Relaxed structures: P63mc ZnO(10-10) on R-3c Al2O3(01-12)

3 cells of ZnO(10-10) on 2 of Al2O3(01-12), with [0001] along [01-1-1]; the film is strained by −1.7% and −2.0% in the plane and +2.2% along its normal. The learned potential PET-MAD placed the film on the substrate, for up to three pairs of terminations. DFT then relaxed up to 6 Å on each side of the interface, with the rest of the substrate held and the rest of the film rigid, and the same atoms of each slab alone.

The strained slab of P63mc ZnO(10-10) alone (48 O and 48 Zn atoms), relaxed in r2SCAN+rVV10:
96
Lattice="0 5.1145 0 -9.4981 0 0 0 0 34.56" pbc="T T F"
O -6.842 4.12 6.775
O -3.675 4.12 6.776
O -0.509 4.12 6.776
Zn -6.846 0.808 7.119
Zn -3.681 0.808 7.118
Zn -0.515 0.808 7.118
Zn -8.423 3.554 7.668
Zn -5.258 3.554 7.667
Zn -2.092 3.554 7.668
O -8.429 1.603 7.812
O -5.263 1.604 7.812
O -2.097 1.603 7.812
O -8.423 4.147 9.615
O -5.258 4.146 9.616
O -2.091 4.147 9.615
Zn -8.425 0.986 9.704
Zn -5.26 0.986 9.704
Zn -2.094 0.986 9.704
O -6.842 1.604 10.648
O -3.677 1.603 10.647
O -0.511 1.603 10.647
Zn -6.84 3.575 10.606
Zn -3.674 3.575 10.606
Zn -0.508 3.575 10.606
Zn -6.84 0.997 12.499
Zn -3.674 0.997 12.499
Zn -0.508 0.997 12.499
O -6.84 4.145 12.49
O -3.674 4.145 12.49
O -0.508 4.145 12.49
O -8.423 1.587 13.492
O -5.257 1.587 13.492
O -2.091 1.587 13.492
Zn -8.423 3.554 13.483
Zn -5.257 3.554 13.483
Zn -2.091 3.554 13.483
O -8.423 4.145 15.35
O -5.257 4.145 15.35
O -2.091 4.145 15.35
Zn -8.423 0.997 15.359
Zn -5.257 0.997 15.359
Zn -2.091 0.997 15.359
Zn -6.84 3.554 16.342
Zn -3.674 3.554 16.342
Zn -0.508 3.554 16.342
O -6.84 1.587 16.351
O -3.674 1.587 16.351
O -0.508 1.587 16.351
Zn -6.84 0.997 18.218
Zn -3.674 0.997 18.218
Zn -0.508 0.997 18.218
O -6.84 4.145 18.209
O -3.674 4.145 18.209
O -0.508 4.145 18.209
O -8.423 1.587 19.211
O -5.257 1.587 19.211
O -2.091 1.587 19.211
Zn -8.423 3.554 19.202
Zn -5.257 3.554 19.202
Zn -2.091 3.554 19.202
Zn -8.423 0.997 21.078
Zn -5.257 0.997 21.078
Zn -2.091 0.997 21.078
O -8.423 4.145 21.069
O -5.257 4.145 21.069
O -2.091 4.145 21.069
O -6.84 1.587 22.07
O -3.674 1.587 22.07
O -0.508 1.587 22.07
Zn -6.84 3.554 22.061
Zn -3.674 3.554 22.061
Zn -0.508 3.554 22.061
O -6.842 4.161 23.913
O -3.676 4.161 23.913
O -0.51 4.161 23.913
Zn -6.841 1.018 23.955
Zn -3.675 1.018 23.955
Zn -0.508 1.018 23.955
O -8.424 1.589 24.944
O -5.258 1.589 24.944
O -2.092 1.589 24.944
Zn -8.425 3.543 24.858
Zn -5.259 3.543 24.858
Zn -2.093 3.543 24.858
O -8.43 4.16 26.749
O -5.264 4.16 26.749
O -2.098 4.16 26.749
Zn -8.425 0.995 26.893
Zn -5.259 0.995 26.893
Zn -2.093 0.995 26.893
Zn -6.848 3.364 27.442
Zn -3.682 3.364 27.442
Zn -0.515 3.364 27.442
O -6.842 1.561 27.785
O -3.676 1.561 27.785
O -0.51 1.561 27.785
